Relaxed surfaces of Zr4CN (Imma)

Miller indices refer to the conventional cell with roughly a = 6.6 Å, b = 6.6 Å, c = 9.3 Å. A slab's termination, or an adsorbate's site, needn't be the most stable one. Unless it was free, the lattice is the bulk crystal's, which may come from another functional.

A (211) slab (8 C, 8 N and 32 Zr atoms, net moment 5 μB), relaxed in r2SCAN with the first 19 atoms held:
48
Lattice="6.5829 0 0 3.2491 10.928 0 0 0 26.2239" pbc="T T F"
Zr 4.973 7.465 11.644
Zr 8.125 7.479 11.628
Zr 3.291 2.018 11.743
Zr 6.564 2.073 11.655
C 1.634 3.466 12.381
N 4.925 3.466 12.381
N 6.55 8.93 12.381
Zr 6.56 4.915 13.019
Zr 3.286 4.86 13.107
Zr 4.974 10.382 13.134
Zr 8.127 10.396 13.117
C 3.29 0.979 13.785
Zr 4.854 2.505 14.436
Zr 1.702 2.49 14.453
Zr 6.542 8.027 14.464
Zr 3.269 7.972 14.551
N 3.279 3.956 15.19
N 4.903 9.42 15.19
C 8.195 9.42 15.19
Zr 4.806 9.518 7.638
Zr 8.28 9.526 7.68
C 6.59 0.12 8.121
Zr 3.257 7.141 8.843
Zr 1.529 1.493 8.957
Zr 5.028 1.474 8.963
Zr 6.556 7.057 8.959
N 6.577 2.99 9.531
N 8.192 8.447 9.607
C 4.905 8.455 9.602
Zr 1.541 4.409 10.287
Zr 5.024 4.391 10.308
Zr 3.251 9.946 10.279
Zr 6.558 9.865 10.309
C 6.564 5.94 10.931
Zr 6.541 10.87 15.786
Zr 1.681 5.427 15.897
Zr 4.885 5.423 15.908
Zr 3.26 10.815 15.972
C 3.273 6.965 16.606
Zr 3.265 3.086 17.206
Zr 6.578 3.097 17.211
Zr 4.808 8.487 17.273
Zr 8.299 8.483 17.298
N 3.272 9.757 17.737
N 1.644 4.377 18.016
C 4.91 4.37 18.05
Zr 3.261 5.816 18.523
Zr 6.585 5.781 18.505
